Relaxed point defects in Ca13Bi3Se4I9 (R3)

Each is one defect in a periodic cell, named by the atoms that it adds and removes. Nearby atoms may have rearranged, and its site needn't be the most stable one. Unless it was free, the lattice is the bulk crystal's, which may come from another functional.

Na in place of one Ca atom (Bi6Ca25I18NaSe8, charge +1), relaxed in r2SCAN:
58
Lattice="8.913 5.1459 -7.3255 -8.913 5.1459 -7.3255 0 10.2918 7.3255" pbc="T T T"
Ca 2.1 9.04 -12.854
Ca 0.05 12.661 -12.79
Se 2.16 11.326 -11.054
Se -1.999 11.468 -11.063
Ca 0.089 10.089 -9.561
Ca -2.032 13.69 -9.221
Ca -6.734 6.347 -9.019
Ca 6.751 6.555 -8.973
I 0.071 5.22 -7.355
I -2.12 9.035 -7.41
I 2.142 16.671 -7.357
I -6.654 8.991 -7.298
I -4.448 12.634 -7.342
I 0.172 12.662 -7.316
I 4.411 5.342 -7.169
I 2.264 9.039 -7.177
Bi 6.707 9.04 -7.204
I 4.476 12.922 -7.203
Ca 6.759 3.981 -5.522
Ca -0.152 15.532 -5.454
Ca -4.626 7.441 -5.273
Ca -0.022 7.798 -5.281
Ca -2.094 11.499 -5.306
Ca 4.817 7.813 -5.103
Na 2.307 11.585 -5.148
Se -0.201 18.044 -3.953
Bi -2.309 14.131 -3.788
Bi -2.191 6.426 -3.655
I 2.318 6.526 -3.56
I -8.701 10.242 -3.618
I -4.472 10.247 -3.629
Se 0.018 10.265 -3.614
I 2.126 14.301 -3.619
I 4.44 17.926 -3.626
Bi 4.85 10.587 -3.159
Ca -2.227 16.659 -2.011
Ca -4.434 5.24 -1.864
Ca -0.123 12.711 -1.852
Ca -2.096 9.053 -1.77
Ca 8.809 12.914 -1.77
Ca 2.074 9.155 -1.713
Ca -4.228 12.81 -1.683
Ca -0.089 5.438 -1.583
Ca 3.872 13.046 -1.44
Bi 6.376 11.401 -0.446
Se -2.132 11.632 -0.077
Bi -4.506 15.432 -0.057
Se 8.849 15.38 -0.086
Se -0.049 7.899 -0.013
Se 2.035 11.475 0.004
Ca -0.117 10.357 1.477
Ca 4.314 10.229 1.653
Ca -2.301 14.149 1.701
Ca -1.995 6.502 1.771
I 4.344 12.877 3.525
I 2.068 8.988 3.592
I -2.211 9.207 3.63
I 0.053 12.862 3.65

Na in place of one Ca atom (Bi6Ca25I18NaSe8, atomic moments summing to 0.6 μB), relaxed in r2SCAN:
58
Lattice="8.913 5.1459 -7.3255 -8.913 5.1459 -7.3255 0 10.2918 7.3255" pbc="T T T"
Ca -2.117 9.076 -12.824
Ca 2.097 9.059 -12.806
Ca 0.018 12.679 -12.778
Se 2.161 11.371 -11.051
Se -2.021 11.531 -11.051
Ca 0.047 10.2 -9.531
Ca -2.149 13.913 -9.243
Ca -6.719 6.353 -8.996
Ca 6.748 6.501 -8.967
Ca -0.07 18.065 -9.024
I -2.16 9.056 -7.381
I 0.087 12.716 -7.353
I 0.073 5.208 -7.331
I -6.663 9.003 -7.283
I 2.192 9.006 -7.279
Bi 6.707 9.011 -7.264
I -4.459 12.699 -7.331
I 4.442 12.945 -7.283
I 2.195 16.683 -7.312
I 4.422 5.234 -7.222
Ca -0.145 15.617 -5.368
Ca -4.621 7.453 -5.277
Ca -0.036 7.803 -5.293
Ca -2.111 11.543 -5.307
Ca 4.777 7.749 -5.195
Na 2.243 11.556 -5.223
Se -0.151 18.102 -3.819
I 4.348 2.606 -3.709
Bi -2.198 6.418 -3.664
Bi -2.28 14.127 -3.72
I 2.279 6.463 -3.591
I -8.766 10.309 -3.639
I -4.486 10.265 -3.634
Se -0.032 10.257 -3.63
I 2.162 14.257 -3.586
I 4.457 17.917 -3.636
Bi 4.6 10.41 -3.469
Ca -2.204 16.671 -1.968
Ca -4.446 5.225 -1.881
Ca -2.097 9.05 -1.781
Ca 2.073 9.135 -1.778
Ca -0.064 12.699 -1.842
Ca -0.095 5.435 -1.595
Ca -4.197 12.801 -1.646
Ca 4.088 12.839 -1.567
Bi 6.573 11.53 -0.166
Se -2.084 11.619 -0.059
Se -0.072 7.878 -0.026
Se 2.107 11.447 -0.032
Bi -4.5 15.423 -0.03
Ca -0.052 10.323 1.458
Ca -2.113 6.463 1.745
Ca 4.389 10.288 1.682
Ca -2.284 14.134 1.709
I 2.101 9.004 3.612
I -2.191 9.146 3.641
I 0.044 12.808 3.642
Se -0.025 10.268 7.267

Na in place of one Ca atom (Bi12Ca51I36NaSe16, charge -1), relaxed in r2SCAN:
116
Lattice="-8.913 -15.4377 0 8.913 -15.4377 0 0 -10.2918 14.651" pbc="T T T"
I 0.096 -15.372 0.014
I -4.458 -7.841 0.017
I 4.347 -7.665 0.008
I 2.24 -26.986 0.054
I -6.667 -19.317 0.057
I 4.43 -15.441 0.06
Ca 0.003 -20.583 1.441
Ca -2.186 -24.466 1.723
Ca 4.455 -20.534 1.705
Ca -2.266 -16.743 1.725
Ca -0.011 -28.465 1.869
Ca -6.816 -16.63 1.876
Ca 6.83 -16.648 1.867
Ca -4.634 -13.093 2.049
Ca 4.751 -12.914 2.045
Ca -0.055 -12.817 2.014
Ca 2.202 -9.078 2.015
Ca -2.162 -8.983 2.007
Ca -0.116 -4.864 2.037
Se -2.046 -29.573 3.607
I 2.134 -21.871 3.629
I -2.175 -21.782 3.625
I 0.058 -18.097 3.624
Se 8.804 -17.86 3.608
Se -6.76 -14.303 3.6
Se -0.003 -10.29 3.619
I 0.103 -25.67 3.668
I 4.423 -25.726 3.705
I -6.669 -21.839 3.714
I -4.454 -18.11 3.673
I 4.355 -17.953 3.671
I 2.251 -14.178 3.713
Bi -2.221 -14.145 3.664
Bi 4.44 -10.292 3.662
Bi -2.221 -6.443 3.661
Ca 0.017 -30.866 5.143
Ca -2.254 -27.052 5.408
Ca 6.729 -19.315 5.393
Ca -4.477 -15.357 5.442
Ca -2.096 -11.52 5.545
Ca 2.095 -11.492 5.535
Ca -0.01 -7.872 5.532
Ca -4.624 -23.386 5.709
Ca 4.748 -23.201 5.707
Ca -0.045 -23.104 5.676
Ca 2.204 -19.364 5.673
Ca -2.162 -19.279 5.671
Ca -0.107 -15.161 5.711
I 2.122 -32.197 7.252
I -2.197 -32.076 7.29
I 0.025 -28.381 7.272
I 4.421 -28.186 7.298
Bi -2.204 -24.43 7.331
Se 0.002 -20.582 7.279
Bi 4.433 -20.58 7.322
I -8.816 -20.531 7.335
Bi -2.209 -16.745 7.32
I 4.447 -12.981 7.337
Se -0.091 -12.72 7.273
Se 2.164 -9.164 7.268
Se -2.043 -8.973 7.274
I 2.254 -24.465 7.371
I -4.485 -20.595 7.374
I 2.246 -16.694 7.377
Ca 0.003 -10.294 8.769
Ca -4.448 -25.688 9.048
Ca 6.647 -21.883 9.051
Ca -2.251 -14.178 9.06
Ca -2.084 -21.8 9.189
Ca 2.093 -21.786 9.189
Ca -0.016 -18.163 9.195
Ca -0.025 -33.337 9.346
Na 2.155 -29.653 9.337
Ca -2.112 -29.582 9.347
Ca -0.078 -25.503 9.377
Ca 4.283 -18.232 9.372
Ca -4.197 -18.021 9.361
Se -0.106 -23.017 10.926
Se 2.16 -19.465 10.93
Se -2.055 -19.285 10.919
I -2.17 -11.474 10.946
Bi -2.206 -34.722 10.974
Se -0.072 -30.906 11.007
Bi 4.413 -30.869 10.962
Bi -2.238 -27.033 10.985
I 4.457 -23.274 10.993
I -4.558 -23.098 10.996
I -6.672 -19.333 11.044
I 0.105 -15.373 10.991
I 4.418 -15.435 11.036
I 2.132 -11.575 10.951
I 0.054 -7.802 10.951
I 2.221 -26.951 11.082
Ca -0.008 -20.584 12.426
Ca -2.184 -24.473 12.711
Ca 4.469 -20.54 12.704
Ca -2.301 -16.728 12.688
Ca 2.096 -32.043 12.805
Ca 0.006 -28.482 12.816
Ca -2.087 -32.09 12.855
Ca -0.107 -35.74 13.03
Ca 4.252 -28.542 12.972
Ca -4.166 -28.349 13.034
Ca -6.708 -24.51 12.999
Ca 6.753 -24.433 13
Ca -0.052 -12.812 12.991
Se -0.11 -33.309 14.607
Se 2.157 -29.754 14.6
Se -2.048 -29.559 14.603
Bi 6.69 -29.553 14.644
Bi -4.478 -25.724 14.648
I 2.127 -21.872 14.611
Bi 6.694 -21.891 14.648
I -2.178 -21.782 14.61
I 0.049 -18.094 14.612
Se 0.004 -10.29 14.605
